Relaxed structures: Pm-3m MgPd(110) on Fm-3m Cu(111)

4 cells of MgPd(110) on 10 of Cu(111), with [1-10] along [1-21]; the film is strained by +0.4% and −1.6% in the plane and +0.3% along its normal. The learned potential PET-MAD placed the film on the substrate, for up to three pairs of terminations. DFT then relaxed up to 6 Å on each side of the interface, with the rest of the substrate held and the rest of the film rigid, and the same atoms of each slab alone.

The interface (60 Cu, 24 Mg and 24 Pd atoms), relaxed in r2SCAN+rVV10:
108
Lattice="0 4.3716 0 -12.6197 0 0 0 0 38.4" pbc="T T F"
Cu -11.357 0.724 7.422
Cu -8.833 0.724 7.422
Cu -6.309 0.724 7.422
Cu -3.785 0.724 7.422
Cu -1.261 0.724 7.422
Cu -10.095 2.909 7.422
Cu -7.571 2.909 7.422
Cu -5.047 2.909 7.422
Cu -2.523 2.909 7.422
Cu 0.001 2.909 7.422
Cu -10.096 1.452 9.45
Cu -7.572 1.452 9.45
Cu -5.048 1.452 9.45
Cu -2.524 1.452 9.45
Cu 0 1.452 9.45
Cu -11.358 3.638 9.45
Cu -8.834 3.638 9.45
Cu -6.31 3.638 9.45
Cu -3.786 3.638 9.45
Cu -1.262 3.638 9.45
Cu -12.615 0.002 11.482
Cu -10.091 0.002 11.482
Cu -7.567 0.002 11.482
Cu -5.043 0.002 11.482
Cu -2.519 0.002 11.482
Cu -11.353 2.188 11.482
Cu -8.829 2.188 11.482
Cu -6.305 2.188 11.482
Cu -3.781 2.188 11.482
Cu -1.257 2.188 11.482
Cu -11.351 0.725 13.524
Cu -8.826 0.737 13.522
Cu -6.309 0.737 13.521
Cu -3.784 0.724 13.525
Cu -1.258 0.712 13.531
Cu -12.614 2.904 13.525
Cu -10.087 2.922 13.517
Cu -7.568 2.926 13.518
Cu -5.048 2.921 13.517
Cu -2.52 2.903 13.526
Cu -10.08 1.48 15.549
Cu -5.057 1.475 15.548
Cu -12.614 1.418 15.562
Cu -2.522 1.414 15.564
Cu -7.57 1.507 15.564
Cu -11.34 3.63 15.564
Cu -3.794 3.623 15.566
Cu -1.257 3.586 15.585
Cu -8.818 3.682 15.571
Cu -6.32 3.679 15.569
Cu -5.049 0.033 17.585
Cu -10.089 0.052 17.59
Cu -7.568 0.145 17.636
Cu -1.259 2.007 17.64
Cu -11.368 2.132 17.583
Cu -3.772 2.112 17.588
Cu -8.846 2.295 17.61
Cu -6.291 2.284 17.604
Cu -2.531 4.238 17.622
Cu -12.605 4.251 17.616
Pd -9.103 1.024 19.843
Pd -5.97 1.032 19.841
Mg -10.69 3.259 19.842
Mg -4.382 3.268 19.843
Pd -12.274 1.124 19.852
Pd -2.799 1.131 19.854
Mg -7.537 3.203 19.856
Mg -1.227 3.323 19.858
Mg -10.69 1.075 22.047
Mg -4.384 1.078 22.047
Mg -7.536 1.057 22.053
Mg -1.226 1.096 22.057
Pd -9.115 3.249 22.077
Pd -12.266 3.274 22.078
Pd -5.958 3.251 22.077
Pd -2.807 3.276 22.079
Pd -12.267 1.079 24.285
Pd -9.114 1.072 24.284
Pd -5.958 1.073 24.284
Pd -2.805 1.079 24.285
Mg -10.691 3.261 24.285
Mg -7.536 3.257 24.284
Mg -4.382 3.262 24.285
Mg -1.226 3.266 24.285
Mg -10.691 1.076 26.498
Mg -7.536 1.076 26.498
Mg -4.381 1.076 26.498
Mg -1.226 1.076 26.498
Pd -12.269 3.262 26.498
Pd -9.114 3.262 26.498
Pd -5.959 3.262 26.498
Pd -2.804 3.262 26.498
Pd -12.268 1.075 28.721
Pd -9.113 1.075 28.721
Pd -5.958 1.075 28.721
Pd -2.804 1.075 28.721
Mg -10.691 3.261 28.685
Mg -7.536 3.261 28.685
Mg -4.381 3.261 28.685
Mg -1.226 3.261 28.685
Pd -12.268 3.264 30.782
Pd -9.113 3.264 30.782
Pd -5.958 3.264 30.782
Pd -2.804 3.264 30.782
Mg -10.691 1.079 31.032
Mg -7.537 1.079 31.032
Mg -4.382 1.079 31.032
Mg -1.227 1.079 31.032

The strained slab of Pm-3m MgPd(110) alone (24 Mg and 24 Pd atoms), relaxed in r2SCAN+rVV10:
48
Lattice="0 4.3716 0 -12.6197 0 0 0 0 25.6" pbc="T T F"
Mg -10.691 3.261 7.092
Mg -7.536 3.261 7.092
Mg -4.381 3.261 7.092
Mg -1.226 3.261 7.092
Pd -12.269 1.075 7.419
Pd -9.113 1.075 7.419
Pd -5.959 1.075 7.419
Pd -2.804 1.075 7.419
Pd -12.268 3.26 9.441
Pd -9.114 3.26 9.441
Pd -5.959 3.26 9.441
Pd -2.804 3.26 9.441
Mg -10.691 1.074 9.514
Mg -7.536 1.074 9.514
Mg -4.381 1.074 9.514
Mg -1.226 1.074 9.514
Pd -12.268 1.074 11.71
Pd -9.114 1.074 11.71
Pd -5.958 1.074 11.71
Pd -2.804 1.074 11.71
Mg -10.691 3.26 11.678
Mg -7.536 3.26 11.678
Mg -4.381 3.26 11.678
Mg -1.226 3.26 11.678
Mg -10.691 1.074 13.907
Mg -7.536 1.074 13.907
Mg -4.381 1.074 13.907
Mg -1.226 1.074 13.907
Pd -12.268 3.26 13.907
Pd -9.113 3.26 13.907
Pd -5.958 3.26 13.907
Pd -2.803 3.26 13.907
Pd -12.268 1.074 16.13
Pd -9.113 1.074 16.13
Pd -5.958 1.074 16.13
Pd -2.803 1.074 16.13
Mg -10.691 3.259 16.094
Mg -7.536 3.259 16.094
Mg -4.381 3.259 16.094
Mg -1.226 3.259 16.094
Pd -12.268 3.262 18.191
Pd -9.113 3.262 18.191
Pd -5.958 3.262 18.191
Pd -2.803 3.262 18.191
Mg -10.691 1.077 18.442
Mg -7.536 1.077 18.442
Mg -4.381 1.077 18.442
Mg -1.226 1.077 18.442
